Relaxed structures: Fm-3m CoSi2(111) on I-42d AgGaTe2(101)

11 cells of CoSi2(111) on 3 of AgGaTe2(101), with [1-21] along [010]; the film is strained by −1.0% and −2.8% in the plane and +1.7% along its normal. The learned potential PET-MAD placed the film on the substrate, for up to three pairs of terminations. DFT then relaxed up to 6 Å on each side of the interface, with the rest of the substrate held and the rest of the film rigid, and the same atoms of each slab alone.

The interface (24 Ag, 44 Co, 24 Ga, 88 Si and 48 Te atoms), relaxed in r2SCAN+rVV10:
228
Lattice="6.3196 0 0 -3.1598 20.4336 0 0 0 48" pbc="T T F"
Te 1.66 1.263 7.297
Te 4.82 8.074 7.297
Te 1.66 14.886 7.297
Te 1.593 5.488 8.238
Te -1.567 12.3 8.238
Te 1.593 19.111 8.238
Ga 2.767 3.211 8.508
Ga -0.392 10.022 8.508
Ga 2.767 16.833 8.508
Ga -0.028 0.601 9.166
Ga 3.132 7.412 9.166
Ga -0.028 14.223 9.166
Te 4.864 2.736 9.929
Te 1.704 9.548 9.929
Te -1.456 16.359 9.929
Ag 0.142 4.957 10.545
Ag 3.301 11.768 10.545
Ag 0.142 18.579 10.545
Te 1.432 0.058 11.305
Te 4.592 6.869 11.305
Te 1.432 13.68 11.305
Ag 3.129 2.126 12.009
Ag -0.031 8.937 12.009
Ag 3.129 15.748 12.009
Te 1.58 4.276 12.824
Te -1.58 11.087 12.824
Te 1.58 17.898 12.824
Ga 3.16 6.293 13.424
Ga 0 13.104 13.424
Ga 3.16 19.915 13.424
Te 4.852 1.551 14.124
Te 1.692 8.362 14.124
Te -1.468 15.173 14.124
Ga 0 3.62 14.824
Ga 3.16 10.432 14.824
Ga 0 17.243 14.824
Te 4.74 5.638 15.425
Te 1.58 12.449 15.425
Te -1.58 19.26 15.425
Ag 3.16 0.948 16.224
Ag 0 7.759 16.224
Ag 3.16 14.57 16.224
Te 1.468 3.017 16.923
Te 4.628 9.828 16.923
Te 1.468 16.639 16.923
Ag 3.16 5.086 17.623
Ag 0 11.897 17.623
Ag 3.16 18.709 17.623
Te 4.74 0.396 18.422
Te 1.58 7.207 18.422
Te -1.58 14.019 18.422
Ga 0 2.414 19.023
Ga 3.16 9.225 19.023
Ga 0 16.036 19.023
Te 4.852 4.483 19.723
Te 1.692 11.294 19.723
Te -1.468 18.105 19.723
Ga 0 6.552 20.422
Ga 3.16 13.363 20.422
Ga 0 20.174 20.422
Te 1.58 1.758 21.023
Te 4.74 8.569 21.023
Te 1.58 15.381 21.023
Ag 3.16 3.879 21.822
Ag 0 10.691 21.822
Ag 3.16 17.502 21.822
Te 1.468 5.949 22.522
Te -1.692 12.76 22.522
Te 1.468 19.571 22.522
Ag 0 1.207 23.221
Ag 3.16 8.018 23.221
Ag 0 14.829 23.221
Te 4.779 3.324 23.993
Te 1.657 10.157 23.97
Te -1.574 16.965 24.072
Ga -0.087 5.43 24.568
Ga 3.104 12.261 24.585
Ga 0.011 18.989 24.698
Te 4.77 7.462 25.443
Te 1.602 0.646 25.519
Te 1.597 14.239 25.453
Ga 3.033 2.806 25.907
Ga -0.025 9.541 25.878
Te 1.957 5.166 26.138
Ga 3.102 16.365 26.074
Te -1.249 11.797 26.282
Te 1.726 18.547 26.646
Te 4.633 3.081 28.011
Te 1.456 8.964 28.022
Te -1.826 15.049 27.969
Ag 0.923 13.172 28.057
Ag 0.827 1.171 28.168
Ag 4.199 7.108 28.153
Ag 0.675 16.583 28.237
Ag 0.413 5.193 28.276
Ag 3.556 10.964 28.27
Si -1.289 20.097 30.042
Si 5.006 1.43 30.062
Si 1.761 3.407 30.093
Si 4.964 5.32 30.118
Si 1.79 7.046 30.13
Si 4.897 9.002 30.109
Si 1.806 10.899 30.108
Si -1.37 12.639 30.091
Si 1.768 14.609 30.055
Si -1.295 16.543 30.09
Si 1.853 18.29 30.088
Co 3.929 3.391 30.535
Co 0.742 8.986 30.549
Co 3.94 14.588 30.522
Co 0.792 1.536 30.726
Co 3.892 7.133 30.72
Co 0.747 12.729 30.653
Co 0.747 5.252 30.801
Co 3.903 10.851 30.807
Co 0.8 16.443 30.809
Co -2.36 18.303 30.779
Co 0.802 20.114 30.784
Si -0.277 10.848 31.548
Si 2.878 12.773 31.549
Si -0.292 14.592 31.549
Si 2.909 1.542 31.552
Si -0.304 3.372 31.563
Si 2.889 5.224 31.561
Si -0.291 7.156 31.575
Si 2.836 8.989 31.576
Si 2.922 16.435 31.564
Si -0.238 18.304 31.629
Si 2.927 20.119 31.622
Si 0.774 1.562 33.047
Si 3.92 3.406 32.997
Si 0.752 8.995 33.015
Si 0.755 12.716 33.013
Si 3.926 14.574 32.991
Si 0.755 5.272 33.078
Si 3.91 7.135 33.051
Si 3.916 10.856 33.079
Si 0.777 16.419 33.082
Si -2.378 18.278 33.079
Si 0.782 20.142 33.08
Co 2.895 1.58 33.841
Co -0.296 3.411 33.837
Co 2.899 5.256 33.83
Co -0.278 7.154 33.84
Co 2.861 8.99 33.844
Co -0.26 10.848 33.825
Co 2.88 12.739 33.821
Co -0.293 14.555 33.828
Co 2.908 16.402 33.849
Co -0.26 18.278 33.892
Co 2.903 20.145 33.884
Si 5.007 1.56 34.684
Si 1.835 3.419 34.676
Si 5.012 5.284 34.681
Si 1.847 7.118 34.676
Si -1.326 9.002 34.676
Si 1.851 10.87 34.679
Si -1.315 12.699 34.675
Si 1.832 14.568 34.683
Si -1.303 16.415 34.681
Si 1.869 18.27 34.67
Si -1.295 20.151 34.677
Si 2.887 1.559 36.157
Si -0.273 3.417 36.157
Si 2.887 5.274 36.157
Si -0.273 7.132 36.157
Si 2.887 8.99 36.157
Si -0.272 10.847 36.157
Si 2.887 12.705 36.157
Si -0.272 14.562 36.157
Si 2.887 16.42 36.157
Si -0.272 18.278 36.157
Si 2.887 20.135 36.157
Co 5.007 1.558 36.97
Co 1.847 3.416 36.97
Co 5.007 5.274 36.97
Co 1.847 7.131 36.97
Co -1.313 8.989 36.97
Co 1.847 10.846 36.97
Co -1.313 12.704 36.97
Co 1.847 14.562 36.97
Co -1.313 16.419 36.97
Co 1.847 18.277 36.97
Co -1.313 20.134 36.97
Si 0.809 1.559 37.782
Si 3.969 3.416 37.782
Si 0.809 5.274 37.782
Si 3.969 7.132 37.782
Si 0.809 8.989 37.782
Si 3.969 10.847 37.782
Si 0.809 12.704 37.782
Si 3.969 14.562 37.782
Si 0.809 16.42 37.782
Si -2.351 18.277 37.782
Si 0.809 20.135 37.782
Si 5.009 1.56 39.266
Si 1.849 3.418 39.266
Si 5.009 5.275 39.266
Si 1.849 7.133 39.266
Si -1.31 8.991 39.266
Si 1.849 10.848 39.266
Si -1.31 12.706 39.266
Si 1.849 14.563 39.266
Si -1.31 16.421 39.266
Si 1.849 18.279 39.266
Si -1.31 20.136 39.266
Co 0.807 1.559 40.092
Co 3.966 3.416 40.092
Co 0.807 5.274 40.092
Co 3.967 7.132 40.092
Co 0.807 8.989 40.092
Co 3.967 10.847 40.092
Co 0.807 12.704 40.092
Co 3.967 14.562 40.092
Co 0.807 16.42 40.092
Co -2.353 18.277 40.092
Co 0.807 20.135 40.092
Si 2.925 1.562 40.743
Si -0.235 3.419 40.743
Si 2.925 5.277 40.743
Si -0.235 7.135 40.743
Si 2.925 8.992 40.743
Si -0.235 10.85 40.743
Si 2.925 12.707 40.743
Si -0.235 14.565 40.743
Si 2.925 16.423 40.743
Si -0.235 18.28 40.743
Si 2.925 20.138 40.743

The strained slab of Fm-3m CoSi2(111) alone (44 Co and 88 Si atoms), relaxed in r2SCAN+rVV10:
132
Lattice="6.3196 0 0 -3.1598 20.4336 0 0 0 24" pbc="T T F"
Si 4.96 1.581 6.594
Si 1.801 3.438 6.594
Si 4.961 5.296 6.594
Si 1.801 7.153 6.594
Si -1.359 9.011 6.594
Si 1.801 10.869 6.594
Si -1.359 12.726 6.594
Si 1.801 14.584 6.594
Si -1.359 16.442 6.594
Si 1.801 18.299 6.594
Si -1.359 20.157 6.594
Co 0.763 1.582 7.318
Co 3.923 3.44 7.318
Co 0.763 5.297 7.318
Co 3.923 7.155 7.318
Co 0.763 9.012 7.318
Co 3.923 10.87 7.318
Co 0.763 12.727 7.318
Co 3.923 14.585 7.318
Co 0.763 16.443 7.318
Co -2.397 18.3 7.318
Co 0.763 20.158 7.318
Si 2.883 1.582 8.139
Si -0.277 3.44 8.139
Si 2.883 5.297 8.139
Si -0.277 7.155 8.139
Si 2.883 9.012 8.139
Si -0.277 10.87 8.139
Si 2.883 12.728 8.139
Si -0.276 14.585 8.139
Si 2.883 16.443 8.139
Si -0.276 18.3 8.139
Si 2.883 20.158 8.139
Si 0.756 1.58 9.615
Si 3.916 3.438 9.615
Si 0.756 5.295 9.615
Si 3.916 7.153 9.615
Si 0.756 9.01 9.615
Si 3.916 10.868 9.615
Si 0.756 12.726 9.615
Si 3.916 14.583 9.615
Si 0.756 16.441 9.615
Si -2.404 18.299 9.615
Si 0.756 20.156 9.615
Co 2.878 1.581 10.444
Co -0.281 3.438 10.444
Co 2.878 5.296 10.444
Co -0.281 7.153 10.444
Co 2.878 9.011 10.444
Co -0.281 10.868 10.444
Co 2.878 12.726 10.444
Co -0.281 14.584 10.444
Co 2.878 16.441 10.444
Co -0.281 18.299 10.444
Co 2.879 20.156 10.444
Si 5.002 1.581 11.246
Si 1.842 3.438 11.246
Si 5.002 5.296 11.246
Si 1.842 7.153 11.246
Si -1.318 9.011 11.246
Si 1.842 10.869 11.246
Si -1.318 12.726 11.246
Si 1.842 14.584 11.246
Si -1.318 16.442 11.246
Si 1.842 18.299 11.246
Si -1.318 20.157 11.246
Si 2.885 1.578 12.74
Si -0.275 3.436 12.74
Si 2.885 5.293 12.74
Si -0.275 7.151 12.74
Si 2.885 9.009 12.74
Si -0.275 10.866 12.74
Si 2.885 12.724 12.74
Si -0.275 14.581 12.74
Si 2.885 16.439 12.74
Si -0.275 18.297 12.74
Si 2.885 20.154 12.74
Co 5.004 1.577 13.552
Co 1.845 3.435 13.552
Co 5.004 5.293 13.552
Co 1.845 7.15 13.552
Co -1.315 9.008 13.552
Co 1.845 10.865 13.552
Co -1.315 12.723 13.552
Co 1.845 14.581 13.552
Co -1.315 16.438 13.552
Co 1.845 18.296 13.552
Co -1.315 20.153 13.552
Si 0.807 1.578 14.364
Si 3.966 3.436 14.364
Si 0.806 5.293 14.364
Si 3.966 7.151 14.364
Si 0.806 9.008 14.364
Si 3.966 10.866 14.364
Si 0.807 12.723 14.364
Si 3.966 14.581 14.364
Si 0.807 16.439 14.364
Si -2.353 18.296 14.364
Si 0.806 20.154 14.364
Si 5.007 1.579 15.848
Si 1.847 3.437 15.848
Si 5.007 5.294 15.848
Si 1.847 7.152 15.848
Si -1.313 9.009 15.848
Si 1.847 10.867 15.848
Si -1.313 12.725 15.848
Si 1.847 14.582 15.848
Si -1.313 16.44 15.848
Si 1.847 18.297 15.848
Si -1.313 20.155 15.848
Co 0.804 1.578 16.675
Co 3.964 3.436 16.675
Co 0.804 5.293 16.675
Co 3.964 7.151 16.675
Co 0.804 9.008 16.675
Co 3.964 10.866 16.675
Co 0.804 12.723 16.675
Co 3.964 14.581 16.675
Co 0.804 16.439 16.675
Co -2.356 18.296 16.675
Co 0.804 20.154 16.675
Si 2.922 1.581 17.325
Si -0.238 3.438 17.325
Si 2.922 5.296 17.325
Si -0.238 7.154 17.325
Si 2.922 9.011 17.325
Si -0.238 10.869 17.325
Si 2.922 12.726 17.325
Si -0.238 14.584 17.325
Si 2.922 16.442 17.325
Si -0.238 18.299 17.325
Si 2.922 20.157 17.325

The interface (24 Ag, 44 Co, 24 Ga, 88 Si and 48 Te atoms), relaxed in r2SCAN+rVV10:
228
Lattice="6.3196 0 0 -3.1598 20.4336 0 0 0 48" pbc="T T F"
Te 4.111 4.024 7.224
Te 0.951 10.835 7.224
Te -2.209 17.647 7.224
Ag -0.165 2.561 7.948
Ag 2.995 9.372 7.948
Ag -0.165 16.183 7.948
Ag -0.354 5.405 8.653
Ag 2.805 12.217 8.653
Ag -0.354 19.028 8.653
Te 1.735 1.196 9.135
Te 4.895 8.007 9.135
Te 1.735 14.819 9.135
Ga 3.245 3.36 9.584
Ga 0.085 10.172 9.584
Ga 3.245 16.983 9.584
Te 1.73 5.393 10.4
Te -1.43 12.204 10.4
Te 1.73 19.015 10.4
Ga 0.014 0.698 11.077
Ga 3.174 7.51 11.077
Ga 0.014 14.321 11.077
Te 4.747 2.707 11.665
Te 1.588 9.518 11.665
Te -1.572 16.329 11.665
Ag 0 4.827 12.482
Ag 3.16 11.638 12.482
Ag 0 18.45 12.482
Te 1.468 0.085 13.182
Te 4.628 6.896 13.182
Te 1.468 13.708 13.182
Ag 3.16 2.155 13.882
Ag 0 8.966 13.882
Ag 3.16 15.777 13.882
Te 1.58 4.276 14.681
Te -1.58 11.087 14.681
Te 1.58 17.898 14.681
Ga 3.16 6.293 15.281
Ga 0 13.104 15.281
Ga 3.16 19.915 15.281
Te 4.852 1.551 15.981
Te 1.692 8.362 15.981
Te -1.468 15.173 15.981
Ga 0 3.62 16.681
Ga 3.16 10.432 16.681
Ga 0 17.243 16.681
Te 4.74 5.638 17.282
Te 1.58 12.449 17.282
Te -1.58 19.26 17.282
Ag 3.16 0.948 18.081
Ag 0 7.759 18.081
Ag 3.16 14.57 18.081
Te 1.468 3.017 18.78
Te 4.628 9.828 18.78
Te 1.468 16.639 18.78
Ag 3.16 5.086 19.48
Ag 0 11.897 19.48
Ag 3.16 18.709 19.48
Te 4.74 0.396 20.279
Te 1.58 7.207 20.279
Te -1.58 14.019 20.279
Ga 0 2.414 20.88
Ga 3.16 9.225 20.88
Ga 0 16.036 20.88
Te 4.852 4.483 21.58
Te 1.692 11.294 21.58
Te -1.468 18.105 21.58
Ga 0 6.552 22.279
Ga 3.16 13.363 22.279
Ga 0 20.174 22.279
Te 1.58 1.758 22.88
Te 4.74 8.569 22.88
Te 1.58 15.381 22.88
Ag -0.087 10.753 23.628
Ag 3.176 3.87 23.719
Ag 3.084 17.558 23.67
Te 1.599 19.777 24.29
Te 1.4 5.925 24.392
Te -1.787 12.777 24.455
Ag 2.964 8.15 24.949
Ag 0.151 14.653 25.145
Ag 0.269 1.315 25.343
Te -1.32 16.95 25.588
Te 1.349 10.134 25.941
Te 4.682 3.256 26.006
Ga 0.116 19.009 26.299
Ga -0.355 5.501 26.359
Ga 2.869 12.19 26.456
Te 4.69 7.599 27.078
Te 1.848 14.43 27.346
Te 1.965 0.553 27.451
Te 2.237 18.558 27.808
Ga -2.519 16.342 27.852
Te 1.515 5.144 28.169
Ga 0.407 9.026 28.212
Te 4.567 11.104 28.17
Ga 3.633 2.584 28.35
Si 1.751 6.933 30.096
Si 1.675 10.729 30.126
Si 1.704 14.339 30.096
Si -1.433 16.167 30.054
Si -1.453 19.961 30.098
Si 4.89 1.249 30.165
Si 1.638 3.119 30.154
Si 4.792 5.09 30.19
Si 4.791 8.677 30.205
Si -1.379 12.607 30.161
Si 1.63 18.062 30.207
Co 0.645 8.797 30.549
Co 3.793 3.181 30.649
Co 3.827 10.618 30.647
Co 0.631 5.04 30.65
Co -2.487 18.074 30.779
Co 0.635 1.335 30.871
Co 3.785 6.901 30.923
Co 0.695 12.506 30.902
Co 3.833 14.346 30.89
Co 0.661 16.183 30.877
Co 0.619 19.914 30.923
Si 2.766 1.334 31.648
Si -0.435 3.196 31.597
Si 2.732 5.014 31.612
Si -0.359 6.913 31.571
Si 2.731 8.818 31.587
Si -0.388 10.643 31.6
Si 2.818 12.49 31.62
Si 2.798 16.209 31.594
Si -0.41 18.034 31.623
Si 2.772 19.889 31.626
Si -0.36 14.365 31.657
Si 0.634 8.772 33.039
Si 0.638 1.344 33.142
Si 3.794 3.195 33.076
Si 0.63 5.045 33.053
Si 3.81 10.621 33.051
Si 0.656 16.202 33.145
Si -2.519 18.061 33.1
Si 3.801 6.906 33.17
Si 0.662 12.473 33.157
Si 3.816 14.34 33.151
Si 0.636 19.913 33.171
Co 2.768 1.356 33.919
Co -0.413 3.217 33.879
Co 2.741 5.037 33.885
Co -0.368 6.912 33.86
Co 2.743 8.787 33.867
Co -0.405 10.594 33.879
Co 2.792 12.455 33.914
Co -0.378 14.333 33.941
Co 2.782 16.209 33.908
Co -0.406 18.05 33.918
Co 2.769 19.911 33.913
Si 4.894 1.348 34.733
Si 1.705 3.197 34.737
Si 4.879 5.066 34.725
Si 1.731 6.913 34.733
Si 4.876 8.754 34.721
Si 1.714 10.621 34.736
Si -1.416 12.463 34.727
Si 1.753 14.333 34.715
Si -1.426 16.191 34.737
Si 1.727 18.052 34.726
Si -1.433 19.919 34.724
Si 2.766 1.333 36.21
Si -0.394 3.191 36.21
Si 2.766 5.049 36.21
Si -0.394 6.906 36.21
Si 2.766 8.764 36.21
Si -0.394 10.621 36.21
Si 2.766 12.479 36.21
Si -0.394 14.337 36.21
Si 2.766 16.194 36.21
Si -0.394 18.052 36.21
Si 2.766 19.909 36.21
Co 4.885 1.333 37.023
Co 1.725 3.19 37.023
Co 4.885 5.048 37.023
Co 1.725 6.905 37.023
Co 4.885 8.763 37.023
Co 1.725 10.621 37.023
Co -1.435 12.478 37.023
Co 1.725 14.336 37.023
Co -1.435 16.194 37.023
Co 1.725 18.051 37.023
Co -1.435 19.909 37.023
Si 0.687 1.333 37.835
Si 3.847 3.191 37.835
Si 0.687 5.048 37.835
Si 3.847 6.906 37.835
Si 0.687 8.764 37.835
Si 3.847 10.621 37.835
Si 0.687 12.479 37.835
Si 3.847 14.336 37.835
Si 0.687 16.194 37.835
Si -2.473 18.052 37.835
Si 0.687 19.909 37.835
Si 4.887 1.334 39.319
Si 1.728 3.192 39.319
Si 4.887 5.05 39.319
Si 1.728 6.907 39.319
Si 4.887 8.765 39.319
Si 1.728 10.622 39.319
Si -1.432 12.48 39.319
Si 1.728 14.338 39.319
Si -1.432 16.195 39.319
Si 1.728 18.053 39.319
Si -1.432 19.91 39.319
Co 0.685 1.333 40.145
Co 3.845 3.191 40.145
Co 0.685 5.048 40.145
Co 3.845 6.906 40.145
Co 0.685 8.764 40.145
Co 3.845 10.621 40.145
Co 0.685 12.479 40.145
Co 3.845 14.336 40.145
Co 0.685 16.194 40.145
Co -2.475 18.052 40.145
Co 0.685 19.909 40.145
Si 2.803 1.336 40.796
Si -0.357 3.194 40.796
Si 2.803 5.051 40.796
Si -0.357 6.909 40.796
Si 2.803 8.767 40.796
Si -0.357 10.624 40.796
Si 2.803 12.482 40.796
Si -0.357 14.339 40.796
Si 2.803 16.197 40.796
Si -0.357 18.055 40.796
Si 2.803 19.912 40.796
